Relaxed structures: Fm-3m BaSe(100) on F-43m YPtSb(100)

2 cells of BaSe(100) on 2 of YPtSb(100), with [010] along [001]; the film is strained by −0.7% and −0.7% in the plane and +0.5% along its normal. The learned potential PET-MAD placed the film on the substrate, for up to three pairs of terminations. DFT then relaxed up to 6 Å on each side of the interface, with the rest of the substrate held and the rest of the film rigid, and the same atoms of each slab alone.

The interface (12 Ba, 14 Pt, 14 Sb, 12 Se and 14 Y atoms), relaxed in r2SCAN+rVV10:
66
Lattice="4.6425 4.6425 0 -4.6425 4.6425 0 0 0 53.76" pbc="T T F"
Pt 0.003 2.327 6.574
Y 0.005 4.763 7.715
Sb -2.248 6.967 7.66
Sb 2.256 6.968 7.655
Y 0.004 9.173 7.715
Pt -2.323 4.646 9.337
Pt 2.321 4.645 9.338
Y -2.32 2.324 10.981
Y 2.325 2.325 10.982
Sb -4.639 4.644 10.979
Sb 0.003 4.645 10.978
Pt 0 2.321 12.605
Pt 0 6.964 12.605
Y 0 0 14.246
Sb -2.321 2.321 14.246
Sb 2.321 2.321 14.246
Y 0 4.643 14.246
Pt -2.321 4.643 15.888
Pt 2.321 4.643 15.888
Sb 0 0 17.529
Y -2.321 2.321 17.529
Y 2.321 2.321 17.529
Sb 0 4.643 17.529
Pt 0 2.321 19.171
Pt 0 6.964 19.171
Y 0 0 20.812
Sb -2.321 2.321 20.812
Sb 2.321 2.321 20.812
Y 0 4.643 20.812
Pt -2.321 4.643 22.453
Pt 2.321 4.643 22.453
Y -2.322 2.328 24.075
Sb 0.006 4.642 24.108
Sb 4.636 4.642 24.109
Y -2.322 6.956 24.075
Pt -0.001 2.32 25.721
Pt -0.001 6.962 25.721
Sb 2.32 2.326 27.285
Sb 2.32 6.956 27.285
Y 0.153 4.641 27.46
Y 4.487 4.641 27.459
Pt -2.324 4.641 28.605
Se -4.568 4.641 30.543
Se -0.073 4.641 30.543
Ba 2.322 2.425 30.733
Ba 2.322 6.856 30.733
Se 2.321 2.33 33.999
Ba -4.625 4.638 33.962
Ba -0.019 4.639 33.962
Se 2.321 6.947 34
Se -0.002 4.637 37.279
Ba -2.323 6.959 37.279
Ba 2.32 6.959 37.279
Se -0.002 9.28 37.279
Ba -0.002 4.637 40.6
Se -2.323 6.959 40.6
Se 2.32 6.959 40.6
Ba -0.002 9.28 40.6
Se 0.001 0.001 43.92
Ba -2.32 2.321 43.925
Se 0.001 4.644 43.92
Ba -2.32 6.964 43.925
Se -2.321 2.321 47.186
Se 2.322 2.321 47.186
Ba -4.642 4.641 47.164
Ba 0.001 4.641 47.164

The strained slab of Fm-3m BaSe(100) alone (12 Ba and 12 Se atoms), relaxed in r2SCAN+rVV10:
24
Lattice="4.6425 4.6425 0 -4.6425 4.6425 0 0 0 30.24" pbc="T T F"
Se -0.002 4.637 6.872
Ba -2.326 6.957 6.892
Ba 2.319 6.958 6.892
Se 0 9.281 6.872
Se 2.317 2.316 10.14
Ba -0.003 4.637 10.133
Se 2.317 6.958 10.139
Ba -0.003 9.28 10.134
Se -0.004 4.633 13.462
Ba -2.325 6.954 13.462
Ba 2.318 6.954 13.462
Se -0.004 9.276 13.462
Ba -0.004 4.633 16.782
Se -2.325 6.954 16.782
Se 2.318 6.954 16.782
Ba -0.004 9.276 16.782
Se -0.001 4.64 20.103
Ba -2.322 6.96 20.108
Ba 2.321 6.96 20.108
Se -0.002 9.282 20.103
Ba -0.001 4.637 23.347
Ba -0.001 9.28 23.347
Se -2.323 6.96 23.368
Se 2.32 6.96 23.368
